Relaxed crystal structures

BaGd2PdO5 (P4/mbm), relaxed in r2SCAN:
{"group": "P4/mbm", "cell": {"a": 6.608, "c": 5.882}, "sites": [["Ba", "2a", 0, 0, 0], ["Gd", "4h", 0.1736, 0.6736, 0.5], ["Pd", "2d", 0, 0.5, 0], ["O", "2b", 0, 0, 0.5], ["O", "8k", 0.3586, 0.8586, 0.2548]]}

GdIrSi (P213), relaxed in r2SCAN:
{"group": "P2_13", "cell": {"a": 6.25}, "sites": [["Gd", "4a", 0.1179, 0.1179, 0.1179], ["Ir", "4a", 0.4373, 0.4373, 0.4373], ["Si", "4a", 0.8331, 0.8331, 0.8331]]}

Gd7Ni4Sb7 (R3), relaxed in r2SCAN:
{"group": "R3", "cell": {"a": 11.86, "c": 10.992}, "sites": [["Gd", "3a", 0, 0, 0], ["Gd", "9b", 0.146, 0.4184, 0.0066], ["Gd", "9b", 0.8665, 0.5826, 0.0144], ["Sb", "3a", 0, 0, 0.5124], ["Sb", "9b", 0.1399, 0.4224, 0.5024], ["Sb", "9b", 0.8449, 0.5669, 0.5152], ["Ni", "3a", 0, 0, 0.2647], ["Ni", "9b", 0.1471, 0.4345, 0.2587]]}

GdScUO6 (Pmmn), relaxed in r2SCAN:
{"group": "Pmmn", "origin": 2, "cell": {"a": 3.815, "b": 5.235, "c": 10.827}, "sites": [["Gd", "2a", 0.25, 0.25, 0.9125], ["U", "2a", 0.25, 0.25, 0.2613], ["Sc", "2a", 0.25, 0.25, 0.5794], ["O", "4e", 0.25, 0.0108, 0.1002], ["O", "4e", 0.25, 0.0025, 0.417], ["O", "4e", 0.25, 0.9883, 0.7362]]}

Gd2UHfO8 (Pmm2), relaxed in r2SCAN:
{"group": "Pmm2", "cell": {"a": 3.801, "b": 5.294, "c": 7.386}, "sites": [["Gd", "1a", 0, 0, 0], ["Gd", "1d", 0.5, 0.5, 0.2506], ["Hf", "1a", 0, 0, 0.4845], ["U", "1d", 0.5, 0.5, 0.7435], ["O", "2h", 0.5, 0.262, 0.9735], ["O", "2g", 0, 0.24, 0.2656], ["O", "2h", 0.5, 0.2377, 0.515], ["O", "2g", 0, 0.2641, 0.7331]]}

Gd2UHfO8 (R-3m), relaxed in r2SCAN:
{"group": "R-3m", "cell": {"a": 3.806, "c": 35.99}, "sites": [["U", "3a", 0, 0, 0], ["Hf", "3b", 0, 0, 0.5], ["Gd", "6c", 0, 0, 0.2446], ["O", "6c", 0, 0, 0.0552], ["O", "6c", 0, 0, 0.1829], ["O", "6c", 0, 0, 0.3179], ["O", "6c", 0, 0, 0.44]]}
